Relaxed crystal structures

Sr2Fe(CN)2 (Ibam), relaxed in r2SCAN:
{"group": "Ibam", "cell": {"a": 7.557, "b": 10.384, "c": 5.09}, "sites": [["Sr", "8j", 0.1566, 0.35, 0], ["Fe", "4a", 0, 0, 0.25], ["C", "8j", 0.1577, 0.0718, 0], ["N", "8j", 0.183, 0.6204, 0]]}
